Relaxed surfaces of Cu2Si2S5 (Cmc21)

Miller indices refer to the conventional cell with roughly a = 17.9 Å, b = 6.2 Å, c = 5.9 Å. A slab's termination, or an adsorbate's site, needn't be the most stable one. Unless it was free, the lattice is the bulk crystal's, which may come from another functional.

A (100) slab (8 Cu, 20 S and 8 Si atoms), relaxed in r2SCAN+rVV10:
36
Lattice="5.9541 0 0 0 6.4251 0 0 0 29.8241" pbc="T T F"
S 0.646 2.051 7.023
S 3.623 4.374 7.023
Cu 2.745 2.408 7.615
Cu 5.722 4.017 7.615
Si 0.103 1.044 8.761
S 3.86 0.959 8.829
Si 3.08 5.381 8.761
S 0.883 5.466 8.829
S 0.719 2.116 10.518
S 3.696 4.309 10.518
Si 0.069 1.023 12.244
S 3.828 0.988 12.239
S 0.851 5.437 12.239
Si 3.046 5.402 12.244
S 0.665 2.107 13.936
S 3.642 4.318 13.936
Cu 2.918 2.149 13.973
Cu 5.895 4.276 13.973
S 3.642 1.105 15.889
Cu 5.895 1.063 15.851
S 0.665 5.32 15.889
Cu 2.918 5.362 15.851
S 0.851 2.225 17.585
Si 3.046 2.189 17.58
Si 0.069 4.236 17.58
S 3.828 4.2 17.585
S 3.696 1.096 19.306
S 0.719 5.329 19.306
S 0.883 2.253 20.995
S 3.86 4.172 20.995
Si 3.08 2.169 21.063
Si 0.103 4.256 21.063
Cu 5.722 0.805 22.209
Cu 2.745 5.62 22.209
S 3.623 1.161 22.801
S 0.646 5.264 22.801

A (100) slab (12 Cu, 30 S and 12 Si atoms), relaxed in r2SCAN+rVV10 with the first 26 atoms held:
54
Lattice="5.9541 0 0 0 6.4251 0 0 0 38.6083" pbc="T T F"
S 0.652 2.105 13.94
S 3.63 4.32 13.94
Cu 2.904 2.152 13.97
Cu 5.881 4.273 13.97
S 3.63 1.107 15.885
Cu 5.881 1.061 15.854
S 0.652 5.318 15.885
Cu 2.904 5.364 15.854
S 0.837 2.222 17.588
Si 3.032 2.192 17.575
Si 0.055 4.233 17.575
S 3.814 4.203 17.588
S 3.684 1.11 19.304
S 0.707 5.315 19.304
S 0.837 2.222 21.021
Si 3.032 2.192 21.034
Si 0.055 4.233 21.034
S 3.814 4.203 21.021
S 3.63 1.107 22.724
S 0.652 5.318 22.724
Cu 5.881 1.061 22.754
Cu 2.904 5.364 22.754
Cu 2.904 2.152 24.638
Cu 5.881 4.273 24.638
S 0.652 2.105 24.669
S 3.63 4.32 24.669
S 0.638 2.054 7.026
S 3.615 4.371 7.026
Cu 2.735 2.409 7.623
Cu 5.712 4.016 7.623
Si 0.095 1.044 8.763
S 3.851 0.958 8.831
Si 3.072 5.381 8.763
S 0.874 5.467 8.831
S 0.708 2.117 10.521
S 3.685 4.308 10.521
Si 0.058 1.023 12.247
S 3.816 0.987 12.239
S 0.839 5.438 12.239
Si 3.035 5.402 12.247
Si 0.058 1.023 26.362
S 3.816 0.987 26.37
S 0.839 5.438 26.37
Si 3.035 5.402 26.362
S 0.708 2.117 28.088
S 3.685 4.308 28.088
Si 0.095 1.044 29.846
S 3.851 0.958 29.777
Si 3.072 5.381 29.846
S 0.874 5.467 29.777
Cu 2.735 2.409 30.985
Cu 5.712 4.016 30.985
S 0.638 2.054 31.582
S 3.615 4.371 31.582
